Relaxed structures from a DFT study of interstitial H at the coincidence interface of C54 TiSi2(001) with Ta-terminated WC-type TaN(0001)

They can include metastable forms and reference structures, such as a clean host or a free molecule. Learned potentials proposed many of the starting structures, and made any amorphous part.

A slab (HN57Si84Ta76Ti42), relaxed in r2SCAN with the first 59 atoms held:
260
Lattice="11.873 4.1324 0 2.3153 12.3972 0 0 0 34.83" pbc="T T F"
N 11.844 4.145 13.745
N 8.96 4.377 13.738
N 6.085 4.59 13.733
N 10.556 6.762 13.746
N 7.686 6.989 13.722
N 4.837 7.207 13.717
N 1.982 7.398 13.747
N 12.201 9.172 13.735
N 6.466 9.595 13.705
N 3.54 9.807 13.711
N 9.671 14.342 13.713
N 4.454 2.196 13.775
N 1.575 2.393 13.783
N 3.201 4.788 13.755
N 9.325 9.377 13.777
N 10.945 11.767 13.788
N 8.063 11.978 13.762
N 5.159 12.203 13.761
N 12.563 14.166 13.763
Ta 7.452 3.585 15.12
Ta 4.952 8.907 15.101
Ta 4.6 3.892 15.247
Ta 1.677 4.059 15.21
Ta 11.893 5.793 15.221
Ta 8.993 6.063 15.205
Ta 6.201 6.26 15.228
Ta 3.402 6.442 15.21
Ta 10.73 8.451 15.205
Ta 7.803 8.623 15.22
Ta 2.095 9.028 15.248
Ta 12.369 10.837 15.216
Ta 6.556 11.261 15.179
Ta 3.634 11.432 15.209
Ta 11.091 13.462 15.218
Ta 8.157 13.649 15.183
Ta 2.965 1.464 15.34
Ta 9.436 11.041 15.331
Ta 12.641 15.888 15.252
Si 10.111 5.504 17.448
Si 2.297 7.098 17.423
Si 11.968 9.564 17.449
Si 7.32 9.838 17.435
Si 5.025 10.939 17.399
Si 9.688 13.972 17.405
Si 5.088 2.686 17.46
Si 5.08 5.472 17.479
Si 7.348 7.04 17.46
Si 12.4 7.008 17.458
Ti 7.539 4.386 17.619
Ti 4.884 8.118 17.614
Si 2.646 9.87 17.597
Si 12.076 15.005 17.581
Ti 2.792 4.176 17.679
Ti 9.619 8.371 17.657
Ti 11.904 12.332 17.666
Ti 2.766 12.532 17.655
Ti 7.364 12.45 17.655
Si 2.771 1.491 17.88
Si 9.625 11.016 17.877
H 9.2 7.703 5.41
Ta 2.976 1.468 6.508
Ta 7.473 3.65 6.505
Ta 4.585 3.857 6.504
Ta 1.699 4.078 6.511
Ta 11.979 5.81 6.513
Ta 9.087 6.039 6.5
Ta 6.189 6.246 6.505
Ta 3.317 6.469 6.504
Ta 10.698 8.429 6.505
Ta 7.823 8.645 6.499
Ta 4.946 8.861 6.504
Ta 2.057 9.081 6.495
Ta 12.309 10.816 6.512
Ta 9.437 11.055 6.513
Ta 6.56 11.25 6.507
Ta 3.677 11.47 6.505
Ta 11.053 13.436 6.507
Ta 8.168 13.651 6.505
Ta 12.665 15.832 6.509
N 4.471 2.192 7.983
N 1.592 2.41 7.986
N 11.85 4.151 7.982
N 8.969 4.364 7.974
N 6.085 4.584 7.978
N 3.205 4.801 7.98
N 10.586 6.761 7.979
N 7.703 6.979 7.973
N 4.82 7.194 7.975
N 1.94 7.413 7.978
N 12.203 9.155 7.98
N 9.32 9.374 7.979
N 6.436 9.592 7.972
N 3.557 9.806 7.974
N 10.935 11.765 7.984
N 8.055 11.982 7.983
N 5.173 12.199 7.981
N 12.55 14.157 7.978
N 9.669 14.373 7.979
Ta 2.971 1.468 9.411
Ta 7.468 3.642 9.397
Ta 4.586 3.859 9.404
Ta 1.707 4.077 9.408
Ta 11.964 5.819 9.408
Ta 9.084 6.036 9.397
Ta 6.204 6.253 9.396
Ta 3.322 6.469 9.4
Ta 10.7 8.429 9.403
Ta 7.82 8.647 9.396
Ta 4.938 8.864 9.392
Ta 2.058 9.08 9.398
Ta 12.316 10.821 9.407
Ta 9.436 11.038 9.41
Ta 6.554 11.258 9.402
Ta 3.672 11.474 9.402
Ta 11.051 13.43 9.405
Ta 8.168 13.647 9.404
Ta 12.665 15.823 9.403
N 4.823 7.195 10.846
N 6.443 9.592 10.847
N 3.554 9.807 10.849
N 4.466 2.191 10.867
N 1.59 2.408 10.87
N 11.846 4.151 10.861
N 8.968 4.369 10.852
N 6.084 4.583 10.853
N 3.205 4.799 10.859
N 10.581 6.763 10.858
N 7.703 6.98 10.85
N 1.944 7.413 10.858
N 12.199 9.153 10.862
N 9.322 9.375 10.86
N 10.935 11.762 10.865
N 8.057 11.98 10.861
N 5.171 12.204 10.863
N 12.552 14.155 10.859
N 9.668 14.369 10.855
Ta 2.965 1.468 12.335
Ta 7.467 3.639 12.291
Ta 4.583 3.855 12.313
Ta 1.704 4.075 12.317
Ta 11.957 5.819 12.316
Ta 9.082 6.037 12.302
Ta 6.2 6.252 12.294
Ta 3.327 6.464 12.304
Ta 10.699 8.433 12.312
Ta 7.825 8.654 12.299
Ta 4.942 8.866 12.281
Ta 2.059 9.081 12.307
Ta 12.321 10.821 12.314
Ta 9.443 11.039 12.332
Ta 6.557 11.26 12.303
Ta 3.67 11.477 12.304
Ta 11.054 13.424 12.312
Ta 8.168 13.643 12.307
Ta 12.662 15.821 12.311
Ti 3.792 6.25 19.619
Ti 8.613 6.256 19.618
Si 8.686 3.513 19.706
Si 6.183 4.847 19.686
Si 10.972 4.84 19.722
Si 1.404 4.876 19.694
Si 11 7.624 19.681
Si 6.228 7.655 19.691
Si 3.727 8.99 19.703
Ti 6.154 10.379 19.697
Si 13.292 11.802 19.724
Ti 8.565 14.522 19.712
Ti 1.461 2.146 19.805
Si 3.918 3.479 19.78
Si 8.489 9.027 19.771
Ti 10.943 10.355 19.8
Si 3.855 11.782 19.791
Si 8.531 11.794 19.829
Si 6.194 13.109 19.831
Si 10.865 13.124 19.804
Ti 13.3 14.52 19.778
Si 3.785 4.879 21.843
Si 8.55 4.878 21.834
Ti 6.202 6.246 21.836
Si 3.845 7.625 21.826
Si 8.611 7.627 21.838
Si 6.131 8.969 21.842
Si 1.45 0.724 21.9
Ti 3.849 2.13 21.917
Si 1.504 3.545 21.905
Si 6.272 3.532 21.863
Ti 1.435 6.25 21.865
Ti 10.97 6.251 21.867
Si 10.898 8.954 21.897
Ti 3.788 10.365 21.876
Ti 8.55 10.371 21.911
Si 6.193 11.745 21.896
Si 10.945 11.778 21.895
Si 13.27 13.122 21.88
Si 8.518 13.153 21.906
Ti 10.918 14.547 21.885
Si 13.321 15.912 21.889
Si 4.966 6.915 23.949
Si 0.314 1.438 24.011
Si 2.601 2.803 24.038
Si 7.371 2.813 24.025
Ti 5.015 4.188 23.988
Ti 9.774 4.196 23.994
Si 2.662 5.562 24.016
Si 7.426 5.573 23.997
Si 9.72 6.934 23.991
Ti 2.627 8.309 23.99
Ti 7.371 8.309 23.98
Ti 12.13 8.312 24.024
Si 5.027 9.701 23.968
Si 9.79 9.696 24.027
Si 2.578 11.072 24.015
Si 7.336 11.066 24.001
Si 12.091 11.055 23.984
Ti 4.99 12.457 24.013
Ti 9.736 12.454 24.019
Si 7.39 13.85 24.004
Si 12.143 13.841 23.978
Si 5.048 2.792 26.124
Si 4.992 5.592 26.104
Si 9.786 5.579 26.123
Si 2.552 6.943 26.14
Si 7.307 6.948 26.131
Si 12.128 6.919 26.145
Ti 4.977 8.303 26.088
Si 2.675 9.699 26.14
Si 7.382 9.725 26.116
Si 12.095 9.733 26.128
Si 4.981 11.028 26.119
Ti 7.378 12.461 26.123
Ti 12.114 12.453 26.103
Si 12.129 15.176 26.11
Si 2.729 1.423 26.165
Ti 2.629 4.181 26.227
Ti 7.408 4.198 26.215
Ti 9.739 8.302 26.192
Si 9.677 11.061 26.164
Ti 2.618 12.458 26.197
Si 9.803 13.831 26.16
Ti 1.511 2.114 28.244
Si 6.002 5.003 28.249
Ti 3.729 6.234 28.247
Ti 8.512 6.247 28.219
Si 8.387 9.008 28.234
Si 3.977 11.739 28.237
Si 4.03 3.381 28.265
Si 8.79 3.368 28.253
Si 10.786 4.947 28.276
Si 1.245 5 28.259
Si 11.104 7.555 28.287
Si 6.124 7.671 28.298
Si 3.841 8.934 28.28
Ti 6.184 10.38 28.296
Ti 10.856 10.374 28.287
Si 8.528 11.838 28.304
Si 13.244 11.835 28.308
Si 6.219 13.097 28.323
Si 11 13.072 28.318
Ti 8.625 14.544 28.259
Ti 13.38 14.533 28.262

A slab (HN57Si84Ta76Ti42), relaxed in r2SCAN with the first 59 atoms held:
260
Lattice="11.873 4.1324 0 2.3153 12.3972 0 0 0 34.83" pbc="T T F"
N 11.844 4.145 13.745
N 8.96 4.377 13.738
N 6.085 4.59 13.733
N 10.556 6.762 13.746
N 7.686 6.989 13.722
N 4.837 7.207 13.717
N 1.982 7.398 13.747
N 12.201 9.172 13.735
N 6.466 9.595 13.705
N 3.54 9.807 13.711
N 9.671 14.342 13.713
N 4.454 2.196 13.775
N 1.575 2.393 13.783
N 3.201 4.788 13.755
N 9.325 9.377 13.777
N 10.945 11.767 13.788
N 8.063 11.978 13.762
N 5.159 12.203 13.761
N 12.563 14.166 13.763
Ta 7.452 3.585 15.12
Ta 4.952 8.907 15.101
Ta 4.6 3.892 15.247
Ta 1.677 4.059 15.21
Ta 11.893 5.793 15.221
Ta 8.993 6.063 15.205
Ta 6.201 6.26 15.228
Ta 3.402 6.442 15.21
Ta 10.73 8.451 15.205
Ta 7.803 8.623 15.22
Ta 2.095 9.028 15.248
Ta 12.369 10.837 15.216
Ta 6.556 11.261 15.179
Ta 3.634 11.432 15.209
Ta 11.091 13.462 15.218
Ta 8.157 13.649 15.183
Ta 2.965 1.464 15.34
Ta 9.436 11.041 15.331
Ta 12.641 15.888 15.252
Si 10.111 5.504 17.448
Si 2.297 7.098 17.423
Si 11.968 9.564 17.449
Si 7.32 9.838 17.435
Si 5.025 10.939 17.399
Si 9.688 13.972 17.405
Si 5.088 2.686 17.46
Si 5.08 5.472 17.479
Si 7.348 7.04 17.46
Si 12.4 7.008 17.458
Ti 7.539 4.386 17.619
Ti 4.884 8.118 17.614
Si 2.646 9.87 17.597
Si 12.076 15.005 17.581
Ti 2.792 4.176 17.679
Ti 9.619 8.371 17.657
Ti 11.904 12.332 17.666
Ti 2.766 12.532 17.655
Ti 7.364 12.45 17.655
Si 2.771 1.491 17.88
Si 9.625 11.016 17.877
Ta 2.973 1.469 6.51
Ta 7.47 3.642 6.503
Ta 4.588 3.86 6.507
Ta 1.707 4.078 6.51
Ta 11.966 5.819 6.509
Ta 9.086 6.036 6.504
Ta 6.204 6.253 6.501
Ta 3.323 6.47 6.504
Ta 10.701 8.429 6.508
Ta 7.821 8.647 6.503
Ta 4.939 8.864 6.5
Ta 2.058 9.081 6.504
Ta 12.316 10.82 6.508
Ta 9.436 11.039 6.509
Ta 6.555 11.258 6.506
Ta 3.674 11.475 6.506
Ta 11.05 13.43 6.507
Ta 8.169 13.648 6.508
Ta 12.666 15.823 6.506
N 4.471 2.192 7.983
N 1.591 2.411 7.985
N 11.849 4.152 7.981
N 8.969 4.368 7.977
N 6.086 4.585 7.976
N 3.206 4.802 7.981
N 10.585 6.762 7.981
N 7.704 6.979 7.975
N 4.822 7.195 7.974
N 1.941 7.413 7.979
N 12.2 9.153 7.983
N 9.32 9.373 7.981
N 6.439 9.59 7.975
N 3.556 9.807 7.976
N 10.934 11.763 7.983
N 8.055 11.981 7.982
N 5.172 12.2 7.981
N 12.549 14.155 7.979
N 9.668 14.371 7.98
Ta 2.971 1.469 9.411
Ta 7.468 3.642 9.397
Ta 4.586 3.859 9.404
Ta 1.707 4.077 9.408
Ta 11.964 5.819 9.407
Ta 9.084 6.036 9.399
Ta 6.204 6.253 9.395
Ta 3.322 6.469 9.399
Ta 10.7 8.429 9.405
Ta 7.821 8.647 9.398
Ta 4.939 8.864 9.392
Ta 2.058 9.08 9.4
Ta 12.316 10.82 9.406
Ta 9.436 11.039 9.409
Ta 6.554 11.258 9.401
Ta 3.672 11.475 9.402
Ta 11.05 13.429 9.404
Ta 8.168 13.647 9.404
Ta 12.665 15.823 9.402
N 4.823 7.195 10.845
N 6.442 9.592 10.847
N 3.555 9.808 10.849
N 4.466 2.191 10.867
N 1.59 2.409 10.869
N 11.846 4.152 10.86
N 8.968 4.368 10.852
N 6.084 4.584 10.852
N 3.205 4.799 10.859
N 10.582 6.762 10.859
N 7.703 6.98 10.851
N 1.944 7.412 10.858
N 12.2 9.154 10.862
N 9.322 9.376 10.861
N 10.935 11.761 10.865
N 8.057 11.98 10.861
N 5.171 12.204 10.863
N 12.551 14.155 10.859
N 9.668 14.368 10.855
Ta 2.965 1.468 12.334
Ta 7.467 3.639 12.291
Ta 4.583 3.855 12.313
Ta 1.704 4.075 12.317
Ta 11.957 5.819 12.316
Ta 9.082 6.037 12.303
Ta 6.2 6.252 12.294
Ta 3.327 6.464 12.304
Ta 10.699 8.433 12.312
Ta 7.825 8.654 12.299
Ta 4.942 8.866 12.281
Ta 2.059 9.081 12.308
Ta 12.321 10.821 12.314
Ta 9.443 11.039 12.332
Ta 6.557 11.261 12.303
Ta 3.67 11.477 12.304
Ta 11.054 13.424 12.311
Ta 8.168 13.643 12.307
Ta 12.662 15.821 12.311
Ti 3.791 6.25 19.62
Ti 8.614 6.256 19.614
Si 8.684 3.513 19.704
Si 10.971 4.837 19.717
Si 1.404 4.875 19.695
Si 6.183 4.851 19.689
Si 10.999 7.625 19.676
Si 6.229 7.655 19.696
Si 3.725 8.99 19.707
Ti 6.154 10.378 19.703
Si 13.293 11.802 19.721
Ti 8.563 14.522 19.714
Ti 1.461 2.144 19.807
Si 3.917 3.479 19.782
Si 8.491 9.029 19.768
Ti 10.944 10.356 19.797
Si 3.854 11.779 19.798
Si 8.53 11.796 19.827
Si 6.192 13.106 19.834
Si 10.864 13.124 19.803
Ti 13.299 14.519 19.773
Si 3.784 4.88 21.849
Si 8.553 4.879 21.821
Ti 6.199 6.248 21.848
Si 3.851 7.622 21.831
Si 8.607 7.627 21.831
Si 1.456 0.723 21.908
Ti 3.849 2.131 21.919
Si 1.509 3.546 21.907
Si 6.265 3.533 21.864
Ti 10.977 6.247 21.854
Ti 1.435 6.252 21.861
Si 6.13 8.968 21.854
Si 10.9 8.954 21.889
Ti 3.796 10.36 21.887
Ti 8.544 10.373 21.904
Si 6.2 11.746 21.91
Si 10.941 11.778 21.893
Si 13.272 13.123 21.871
Si 8.515 13.151 21.907
Ti 10.916 14.548 21.882
Si 13.325 15.911 21.878
Si 0.318 1.45 24.015
Si 2.602 2.802 24.048
Si 7.367 2.812 24.019
Ti 5.017 4.196 23.994
Ti 9.775 4.191 23.98
Si 2.666 5.569 24.013
Si 7.426 5.563 23.991
Si 4.962 6.934 23.982
Si 9.73 6.92 23.955
Ti 2.618 8.307 23.979
Ti 7.386 8.315 23.987
Ti 12.126 8.313 24.02
Si 5.033 9.684 24.009
Si 9.793 9.718 24
Si 7.332 11.039 24.022
Si 2.584 11.087 24.002
Si 12.095 11.059 23.98
Ti 4.99 12.451 24.028
Ti 9.735 12.456 24.021
Si 7.383 13.844 24.009
Si 12.142 13.837 23.967
Si 5.038 2.787 26.125
Si 5.005 5.593 26.12
Si 9.794 5.58 26.097
Si 7.357 6.912 26.097
Si 2.551 6.956 26.129
Ti 9.76 8.299 26.096
Si 2.643 9.713 26.095
Si 12.091 9.742 26.127
Si 4.996 11.022 26.145
Ti 7.38 12.455 26.126
Ti 12.101 12.459 26.097
Si 12.108 15.181 26.095
Si 2.725 1.421 26.18
Ti 2.627 4.193 26.237
Ti 7.397 4.195 26.207
Si 12.116 6.941 26.161
Ti 4.995 8.3 26.193
Si 7.441 9.699 26.176
Si 9.677 11.06 26.169
Ti 2.633 12.459 26.197
Si 9.792 13.842 26.159
Ti 1.479 2.109 28.248
Si 8.778 3.409 28.224
Si 10.82 4.955 28.245
Ti 3.722 6.235 28.219
Ti 8.541 6.227 28.213
Si 3.616 9.003 28.2
Ti 13.332 14.548 28.246
Si 4.021 3.376 28.268
Si 1.21 4.961 28.26
Si 5.985 4.981 28.281
Si 10.947 7.613 28.291
Si 6.349 7.692 28.323
Si 8.651 8.856 28.301
Ti 6.19 10.323 28.324
Ti 10.863 10.401 28.306
Si 3.985 11.709 28.265
Si 13.237 11.794 28.289
Si 8.484 11.858 28.341
Si 6.227 13.077 28.336
Si 10.954 13.086 28.298
Ti 8.609 14.547 28.267
H 6.025 8.757 29.533

A slab (HN57Si84Ta76Ti42), relaxed in r2SCAN with the first 59 atoms held:
260
Lattice="11.873 4.1324 0 2.3153 12.3972 0 0 0 34.83" pbc="T T F"
N 11.844 4.145 13.745
N 8.96 4.377 13.738
N 6.085 4.59 13.733
N 10.556 6.762 13.746
N 7.686 6.989 13.722
N 4.837 7.207 13.717
N 1.982 7.398 13.747
N 12.201 9.172 13.735
N 6.466 9.595 13.705
N 3.54 9.807 13.711
N 9.671 14.342 13.713
N 4.454 2.196 13.775
N 1.575 2.393 13.783
N 3.201 4.788 13.755
N 9.325 9.377 13.777
N 10.945 11.767 13.788
N 8.063 11.978 13.762
N 5.159 12.203 13.761
N 12.563 14.166 13.763
Ta 7.452 3.585 15.12
Ta 4.952 8.907 15.101
Ta 4.6 3.892 15.247
Ta 1.677 4.059 15.21
Ta 11.893 5.793 15.221
Ta 8.993 6.063 15.205
Ta 6.201 6.26 15.228
Ta 3.402 6.442 15.21
Ta 10.73 8.451 15.205
Ta 7.803 8.623 15.22
Ta 2.095 9.028 15.248
Ta 12.369 10.837 15.216
Ta 6.556 11.261 15.179
Ta 3.634 11.432 15.209
Ta 11.091 13.462 15.218
Ta 8.157 13.649 15.183
Ta 2.965 1.464 15.34
Ta 9.436 11.041 15.331
Ta 12.641 15.888 15.252
Si 10.111 5.504 17.448
Si 2.297 7.098 17.423
Si 11.968 9.564 17.449
Si 7.32 9.838 17.435
Si 5.025 10.939 17.399
Si 9.688 13.972 17.405
Si 5.088 2.686 17.46
Si 5.08 5.472 17.479
Si 7.348 7.04 17.46
Si 12.4 7.008 17.458
Ti 7.539 4.386 17.619
Ti 4.884 8.118 17.614
Si 2.646 9.87 17.597
Si 12.076 15.005 17.581
Ti 2.792 4.176 17.679
Ti 9.619 8.371 17.657
Ti 11.904 12.332 17.666
Ti 2.766 12.532 17.655
Ti 7.364 12.45 17.655
Si 2.771 1.491 17.88
Si 9.625 11.016 17.877
H 2.172 10.747 5.411
Ta 2.967 1.464 6.514
Ta 7.477 3.639 6.507
Ta 4.587 3.86 6.497
Ta 1.71 4.084 6.509
Ta 11.968 5.835 6.513
Ta 9.091 6.028 6.505
Ta 6.208 6.248 6.501
Ta 3.321 6.478 6.508
Ta 10.7 8.432 6.506
Ta 7.825 8.646 6.501
Ta 4.953 8.855 6.504
Ta 2.058 9.083 6.501
Ta 12.319 10.828 6.51
Ta 9.433 11.036 6.507
Ta 6.547 11.258 6.507
Ta 3.671 11.475 6.503
Ta 11.035 13.423 6.511
Ta 8.163 13.647 6.508
Ta 12.668 15.821 6.502
N 4.47 2.192 7.982
N 1.592 2.413 7.986
N 11.849 4.153 7.979
N 8.966 4.37 7.974
N 6.087 4.583 7.975
N 3.207 4.803 7.979
N 10.585 6.763 7.982
N 7.705 6.978 7.974
N 4.824 7.194 7.975
N 1.942 7.409 7.976
N 12.2 9.155 7.983
N 9.32 9.373 7.981
N 6.441 9.59 7.976
N 3.557 9.807 7.974
N 10.933 11.762 7.984
N 8.053 11.981 7.981
N 5.176 12.202 7.979
N 12.548 14.155 7.977
N 9.666 14.371 7.981
Ta 2.971 1.469 9.412
Ta 7.468 3.642 9.397
Ta 4.586 3.859 9.402
Ta 1.707 4.077 9.408
Ta 11.964 5.818 9.408
Ta 9.084 6.036 9.399
Ta 6.204 6.252 9.395
Ta 3.323 6.469 9.4
Ta 10.7 8.429 9.405
Ta 7.821 8.647 9.398
Ta 4.938 8.865 9.393
Ta 2.058 9.08 9.398
Ta 12.316 10.82 9.406
Ta 9.435 11.039 9.409
Ta 6.554 11.258 9.402
Ta 3.672 11.475 9.4
Ta 11.051 13.43 9.405
Ta 8.167 13.647 9.405
Ta 12.664 15.823 9.4
N 4.823 7.195 10.846
N 6.442 9.592 10.847
N 3.554 9.808 10.848
N 4.466 2.192 10.867
N 1.59 2.409 10.87
N 11.846 4.151 10.859
N 8.969 4.367 10.852
N 6.084 4.583 10.852
N 3.205 4.799 10.859
N 10.582 6.763 10.86
N 7.703 6.98 10.851
N 1.944 7.413 10.858
N 12.2 9.154 10.862
N 9.322 9.376 10.861
N 10.935 11.761 10.865
N 8.057 11.98 10.861
N 5.17 12.204 10.864
N 12.552 14.155 10.858
N 9.668 14.368 10.855
Ta 2.965 1.468 12.335
Ta 7.467 3.639 12.291
Ta 4.583 3.855 12.313
Ta 1.704 4.075 12.317
Ta 11.957 5.819 12.316
Ta 9.082 6.037 12.303
Ta 6.2 6.252 12.294
Ta 3.327 6.464 12.304
Ta 10.699 8.433 12.312
Ta 7.825 8.654 12.299
Ta 4.942 8.866 12.282
Ta 2.059 9.081 12.307
Ta 12.321 10.821 12.314
Ta 9.443 11.039 12.332
Ta 6.557 11.261 12.303
Ta 3.67 11.477 12.304
Ta 11.054 13.424 12.312
Ta 8.168 13.643 12.307
Ta 12.662 15.821 12.31
Ti 3.792 6.249 19.619
Ti 8.613 6.255 19.618
Si 8.685 3.513 19.706
Si 6.183 4.847 19.686
Si 10.971 4.84 19.722
Si 1.403 4.875 19.694
Si 10.999 7.624 19.681
Si 6.228 7.655 19.691
Si 3.727 8.99 19.703
Ti 6.154 10.379 19.697
Si 13.292 11.802 19.724
Ti 8.565 14.522 19.712
Ti 1.461 2.146 19.805
Si 3.918 3.479 19.78
Si 8.488 9.027 19.77
Ti 10.942 10.355 19.8
Si 3.855 11.781 19.791
Si 8.531 11.793 19.829
Si 6.194 13.109 19.831
Si 10.864 13.123 19.804
Ti 13.3 14.519 19.778
Si 3.784 4.879 21.843
Si 8.549 4.878 21.834
Ti 6.201 6.245 21.836
Si 3.844 7.624 21.826
Si 8.61 7.626 21.838
Si 6.131 8.969 21.842
Si 1.45 0.724 21.9
Ti 3.848 2.13 21.917
Si 1.503 3.545 21.905
Si 6.271 3.531 21.863
Ti 1.434 6.249 21.865
Ti 10.969 6.251 21.867
Si 10.897 8.954 21.897
Ti 3.788 10.364 21.876
Ti 8.549 10.371 21.911
Si 6.193 11.745 21.895
Si 10.944 11.777 21.895
Si 13.269 13.121 21.88
Si 8.517 13.153 21.906
Ti 10.917 14.546 21.885
Si 13.32 15.912 21.889
Si 4.965 6.915 23.949
Si 0.313 1.437 24.011
Si 2.6 2.802 24.038
Si 7.37 2.812 24.025
Ti 5.015 4.188 23.988
Ti 9.773 4.196 23.994
Si 2.661 5.561 24.016
Si 7.426 5.573 23.997
Si 9.719 6.933 23.991
Ti 2.626 8.308 23.99
Ti 7.37 8.309 23.98
Ti 12.129 8.311 24.023
Si 5.026 9.7 23.968
Si 9.789 9.696 24.028
Si 2.577 11.071 24.015
Si 7.335 11.066 24.001
Si 12.09 11.055 23.984
Ti 4.989 12.457 24.013
Ti 9.735 12.453 24.019
Si 7.389 13.849 24.004
Si 12.142 13.84 23.978
Si 5.047 2.792 26.124
Si 4.99 5.592 26.104
Si 9.784 5.578 26.123
Si 2.551 6.942 26.14
Si 7.306 6.948 26.131
Si 12.127 6.919 26.145
Ti 4.976 8.303 26.088
Si 2.674 9.698 26.14
Si 7.38 9.725 26.115
Si 12.095 9.733 26.127
Si 4.979 11.028 26.119
Ti 7.377 12.461 26.123
Ti 12.113 12.452 26.103
Si 12.127 15.175 26.11
Si 2.728 1.422 26.165
Ti 2.628 4.181 26.228
Ti 7.406 4.198 26.216
Ti 9.738 8.302 26.192
Si 9.675 11.061 26.164
Ti 2.617 12.457 26.197
Si 9.802 13.831 26.16
Ti 1.51 2.113 28.244
Si 6.001 5.002 28.249
Ti 3.728 6.233 28.247
Ti 8.511 6.247 28.218
Si 8.385 9.008 28.233
Si 3.975 11.739 28.236
Si 4.028 3.38 28.265
Si 8.79 3.367 28.253
Si 10.786 4.947 28.276
Si 1.244 4.999 28.259
Si 11.103 7.553 28.287
Si 6.123 7.671 28.298
Si 3.84 8.933 28.281
Ti 6.183 10.38 28.296
Ti 10.855 10.374 28.287
Si 8.527 11.837 28.304
Si 13.243 11.835 28.308
Si 6.218 13.096 28.323
Si 10.997 13.07 28.318
Ti 8.623 14.543 28.259
Ti 13.378 14.533 28.262
